Relaxed structures: Si0.59375Ge0.40625/Si0.28125Ge0.71875 on Ge(001)

Each layer is strained to the substrate's lattice, and an alloy is one quasirandom cell.

A superlattice of the two layers (Ge51Si45), relaxed in r2SCAN:
96
Lattice="7.9903 0 0 0 7.9903 0 0 0 32.8344" pbc="T T T"
Ge 3.991 0.003 0.74
Ge 0.007 4.014 0.677
Si 3.989 3.991 0.69
Ge 0.004 7.97 0.693
Si 2.022 3.994 2.035
Si 5.969 4.013 2.013
Si 1.986 0.001 2.08
Si 6.004 7.972 2.07
Si 1.996 2.008 3.376
Ge 5.993 2.015 3.395
Si 1.981 5.981 3.356
Si 6.009 5.975 3.366
Si 0.036 2.034 4.723
Si 3.958 2.004 4.731
Si 0.01 5.953 4.685
Ge 3.985 5.986 4.722
Ge 0.015 7.98 6.029
Si 3.981 0.029 6.05
Si 0.04 4.004 6.055
Si 3.958 3.966 6.073
Ge 5.964 0.005 7.406
Si 1.996 3.994 7.43
Ge 5.996 3.989 7.377
Ge 2.028 0 7.459
Si 1.978 2.032 8.792
Ge 6.017 2.008 8.814
Si 2.033 5.957 8.784
Ge 5.956 5.981 8.805
Si 0.033 2.003 10.148
Ge 0.036 5.988 10.138
Ge 3.964 2.038 10.18
Si 3.958 5.953 10.171
Ge 0.02 0.027 11.532
Ge 0.013 3.969 11.539
Ge 3.976 7.958 11.529
Si 3.982 4.027 11.564
Si 2.002 0.004 12.917
Si 2.013 3.995 12.911
Si 5.978 4.021 12.872
Si 5.99 7.968 12.866
Si 2.009 1.996 14.235
Ge 5.98 1.993 14.215
Si 1.97 5.997 14.211
Si 6.021 5.999 14.201
Si 0.021 1.968 15.548
Si 0.002 6.024 15.547
Ge 3.993 5.977 15.548
Si 3.973 2.014 15.582
Si 0.006 0.006 16.906
Ge 0.004 3.991 16.868
Si 3.991 3.976 16.906
Ge 3.989 0.022 16.952
Si 1.96 0.022 18.284
Si 6.03 0.003 18.257
Ge 2.014 3.97 18.284
Ge 5.977 3.993 18.268
Si 1.988 1.969 19.641
Ge 6.001 1.962 19.65
Ge 1.966 6.02 19.655
Ge 6.024 6.028 19.656
Ge 0.032 1.987 21.044
Ge 3.962 1.976 21.031
Si 0.004 6.001 21.047
Ge 3.991 6.01 21.041
Ge 0.004 4.026 22.418
Ge 3.99 3.997 22.436
Ge 0.031 7.957 22.456
Ge 3.962 7.985 22.476
Ge 6.001 4.007 23.846
Ge 5.991 7.979 23.848
Ge 1.988 4.012 23.852
Si 1.997 7.975 23.854
Ge 1.992 1.966 25.214
Ge 5.997 1.993 25.238
Ge 1.997 6.027 25.273
Ge 5.992 5.998 25.296
Ge 0.004 1.957 26.645
Ge 3.99 2.013 26.641
Si 3.985 5.981 26.65
Si 0.009 6.032 26.653
Ge 0.012 4.02 27.978
Si 3.984 4.024 27.982
Si 0.003 7.967 28.04
Ge 3.991 7.962 28.037
Ge 5.968 4.012 29.349
Si 1.974 0.014 29.39
Ge 2.023 3.98 29.384
Si 6.016 7.977 29.369
Si 2.003 1.972 30.734
Ge 5.985 1.976 30.724
Ge 1.974 6.019 30.77
Ge 6.016 6.018 30.773
Ge 0.024 1.994 32.106
Ge 3.97 2.005 32.14
Si 0.004 5.995 32.146
Ge 3.991 5.983 32.171
